Relaxed point defects in W3Mo (Fm-3m)

Each is one defect in a periodic cell, named by the atoms that it adds and removes. Nearby atoms may have rearranged, and its site needn't be the most stable one. Unless it was free, the lattice is the bulk crystal's, which may come from another functional.

In in place of one W atom (InMo16W47), relaxed in r2SCAN:
64
Lattice="-6.3288 6.3288 -6.3288 6.3288 6.3288 -6.3288 6.3288 -6.3288 -6.3288" pbc="T T T"
Mo 6.303 6.301 -15.791
W 1.586 1.584 -14.219
W 7.915 1.584 -14.238
W 4.754 4.752 -14.242
W 1.586 7.913 -14.238
W 6.337 0.003 -12.655
W 3.206 3.205 -12.694
Mo 6.341 3.169 -12.658
W 0.005 6.335 -12.655
Mo 3.17 6.34 -12.658
Mo 0.002 9.487 -12.658
W 1.586 -1.561 -11.074
W 7.915 -1.58 -11.074
W -1.559 1.584 -11.074
In 1.586 1.585 -11.074
W 4.731 1.584 -11.074
W 7.915 1.585 -11.074
W 1.586 4.729 -11.074
W 4.76 4.758 -11.076
W -1.578 7.913 -11.074
W 1.586 7.913 -11.074
W 3.206 -0.036 -9.454
Mo 6.341 0 -9.49
W 9.492 0.003 -9.493
W -0.034 3.204 -9.454
Mo 3.198 3.197 -9.462
W 6.337 3.166 -9.493
Mo 0.002 6.34 -9.49
W 3.167 6.336 -9.493
W 0.005 9.491 -9.493
W 1.589 -1.59 -7.9
W 4.754 -1.583 -7.906
W 7.918 -1.57 -7.919
W -1.588 1.587 -7.9
W 1.586 1.584 -7.929
W 4.76 1.582 -7.9
W 4.747 4.746 -7.913
W 7.913 4.739 -7.919
W -1.582 4.752 -7.906
W 1.584 4.758 -7.9
W -1.569 7.916 -7.919
W 4.741 7.911 -7.919
Mo 6.303 -3.132 -6.357
Mo -3.131 6.301 -6.357
W 6.295 6.294 -6.365
W 3.164 -3.163 -6.326
W 0.005 0.004 -6.323
Mo 3.17 0.001 -6.319
W -3.162 3.162 -6.326
Mo 0.002 3.168 -6.319
W 3.167 3.165 -6.323
Mo 3.159 6.329 -6.329
W 1.586 -1.58 -4.745
W 4.741 -1.571 -4.743
W -1.578 1.584 -4.745
W 1.586 1.585 -4.745
W -1.569 4.739 -4.743
W 4.741 4.739 -4.748
Mo 3.159 -3.16 -3.161
Mo 0.002 0.001 -3.172
W 3.167 0.004 -3.168
Mo -3.159 3.158 -3.161
W 0.005 3.165 -3.167
Mo 3.17 3.168 -3.172

In in place of one Mo atom (InMo15W48), relaxed in r2SCAN:
64
Lattice="-6.3288 6.3288 -6.3288 6.3288 6.3288 -6.3288 6.3288 -6.3288 -6.3288" pbc="T T T"
W 4.748 4.748 -17.397
Mo 6.319 6.319 -15.822
W 7.91 1.59 -14.239
W 4.748 4.748 -14.248
W 7.91 4.739 -14.239
W 1.59 7.91 -14.239
W 4.739 7.91 -14.239
Mo 6.339 3.164 -12.667
Mo 3.164 6.339 -12.667
Mo 9.493 0.01 -12.648
W 3.164 3.164 -12.632
Mo 0.01 9.493 -12.648
W 7.91 -1.581 -11.068
W 1.546 1.546 -11.112
W 4.783 1.546 -11.112
W 7.919 1.581 -11.076
W 11.068 1.581 -11.076
W 1.546 4.783 -11.112
W 4.783 4.783 -11.112
W -1.581 7.91 -11.068
W 1.581 7.919 -11.076
W 1.581 11.068 -11.076
W 3.164 0.026 -9.493
Mo 6.339 -0.01 -9.493
W 9.493 0 -9.493
W 0.026 3.164 -9.493
In 3.164 3.164 -9.493
W 6.303 3.164 -9.493
Mo -0.01 6.339 -9.493
W 3.164 6.303 -9.493
W 0 9.493 -9.493
W 4.748 -4.739 -7.91
W 4.748 -1.59 -7.91
W 7.91 -1.581 -7.919
W 1.546 1.546 -7.875
W 4.783 1.546 -7.875
W -4.739 4.748 -7.91
W -1.59 4.748 -7.91
W 1.546 4.783 -7.875
W 4.783 4.783 -7.875
W -1.581 7.91 -7.919
W 3.164 3.164 -6.355
W 3.164 -3.164 -6.329
Mo 6.319 -3.164 -6.339
W 0 0 -6.329
Mo 3.164 -0.01 -6.319
W 6.329 0 -6.329
W -3.164 3.164 -6.329
Mo -0.01 3.164 -6.319
Mo -3.164 6.319 -6.339
W 0 6.329 -6.329
W 1.59 -1.581 -4.748
W 4.739 -1.581 -4.748
W -1.581 1.59 -4.748
W 1.581 1.581 -4.739
W -1.581 4.739 -4.748
Mo 3.164 -3.164 -3.164
Mo 0.01 0.01 -3.164
W 3.164 0 -3.164
Mo -3.164 3.164 -3.164
W 0 3.164 -3.164
Mo 3.164 3.164 -3.164
W 1.581 1.581 -1.59
W 0 0 0

One W vacancy (Mo16W47), relaxed in r2SCAN:
63
Lattice="-6.3288 6.3288 -6.3288 6.3288 6.3288 -6.3288 6.3288 -6.3288 -6.3288" pbc="T T T"
W 4.751 4.751 -17.407
W 1.582 1.582 -14.21
W 4.742 1.585 -14.236
W 1.585 4.742 -14.236
W 4.749 4.749 -14.242
Mo 6.334 3.166 -12.66
W 9.491 3.165 -12.658
Mo 3.166 6.334 -12.66
W 3.165 9.491 -12.658
W 0.009 0.009 -12.649
Mo 3.149 0.016 -12.642
Mo 0.016 3.149 -12.642
W 3.156 3.156 -12.649
W 1.582 -1.552 -11.075
W 4.742 -1.578 -11.073
W -1.552 1.582 -11.075
W 4.717 1.582 -11.075
W 7.911 1.582 -11.075
W -1.578 4.742 -11.073
W 1.582 4.717 -11.075
W 4.742 4.742 -11.078
W 1.582 7.911 -11.075
Mo 0.016 0.016 -9.509
W 3.156 0.009 -9.502
Mo 6.334 -0.002 -9.491
W 9.491 0 -9.493
Mo 3.149 3.149 -9.509
W 0.009 3.156 -9.502
W 6.331 3.165 -9.493
Mo 9.488 3.166 -9.491
Mo -0.002 6.334 -9.491
W 3.165 6.331 -9.493
Mo 6.327 6.327 -9.499
W 0 9.491 -9.493
Mo 3.166 9.488 -9.491
W 4.751 -4.749 -7.907
W 1.585 -1.578 -7.915
W 4.749 -1.585 -7.908
W -1.578 1.585 -7.915
W 1.582 1.582 -7.941
W 4.742 1.58 -7.915
W 7.911 1.582 -7.911
W -1.585 4.749 -7.908
W 1.58 4.742 -7.915
W 4.744 4.744 -7.914
W -4.749 4.751 -7.907
W 1.582 7.911 -7.911
W 0 0 -6.327
Mo 3.166 -0.002 -6.323
W 6.329 0.002 -6.329
Mo -0.002 3.166 -6.323
W 3.165 3.165 -6.327
Mo 6.327 3.159 -6.331
W 0.002 6.329 -6.329
Mo 3.159 6.327 -6.331
W 1.582 -1.582 -4.747
W -1.582 1.582 -4.747
W 1.582 1.582 -4.747
W 4.747 1.582 -4.747
W 1.582 4.747 -4.747
W 3.165 0 -3.166
W 0 3.165 -3.166
Mo 3.166 3.166 -3.17

One Mo vacancy (Mo15W48), relaxed in r2SCAN:
63
Lattice="-6.3288 6.3288 -6.3288 6.3288 6.3288 -6.3288 6.3288 -6.3288 -6.3288" pbc="T T T"
W 4.752 4.75 -17.399
Mo 3.168 3.167 -15.821
W 6.333 3.167 -15.821
W 3.168 6.331 -15.821
W 7.913 1.588 -14.237
W 4.752 4.75 -14.242
W 1.59 7.912 -14.237
W 0.004 0.002 -12.656
Mo 3.168 0.005 -12.653
W 6.333 0.002 -12.656
Mo 0.007 3.167 -12.653
Mo 6.33 3.167 -12.653
W 0.004 6.331 -12.656
Mo 3.168 6.328 -12.653
W 3.168 3.167 -12.626
W 7.913 -1.578 -11.07
W 1.6 1.599 -11.06
W 4.736 1.599 -11.06
W 7.918 1.583 -11.076
W 1.601 4.734 -11.06
W 4.736 4.735 -11.06
W -1.577 7.912 -11.07
W 1.585 7.917 -11.076
Mo 3.168 -3.162 -9.492
W 6.333 -3.162 -9.492
Mo 0.007 0.005 -9.492
W 3.168 0.032 -9.492
Mo 6.33 0.005 -9.492
Mo -3.161 3.167 -9.492
W 0.034 3.167 -9.492
W 6.302 3.167 -9.492
W -3.16 6.331 -9.492
Mo 0.007 6.328 -9.492
W 3.169 6.301 -9.492
W 4.752 -4.741 -7.908
W 1.585 -1.584 -7.908
W 4.752 -1.584 -7.908
W 7.913 -1.578 -7.913
W -1.582 1.583 -7.908
W 1.6 1.599 -7.924
W 4.736 1.599 -7.924
W 1.601 4.735 -7.924
W 4.736 4.735 -7.924
W -4.739 4.75 -7.908
W -1.582 4.75 -7.908
W -1.577 7.912 -7.913
W 3.168 3.167 -6.358
W 3.168 -3.162 -6.327
W 0.004 0.002 -6.327
Mo 3.168 0.005 -6.33
W -3.16 3.167 -6.327
Mo 0.007 3.167 -6.33
Mo 6.33 3.167 -6.33
Mo 3.168 6.328 -6.33
W 4.747 -4.746 -4.747
W 1.59 -1.578 -4.747
W 4.747 -1.578 -4.747
W -1.577 1.588 -4.747
W 1.585 1.583 -4.742
W -4.744 4.745 -4.747
W -1.577 4.745 -4.747
Mo 0.001 -0.001 -3.163
W 1.585 1.583 -1.584
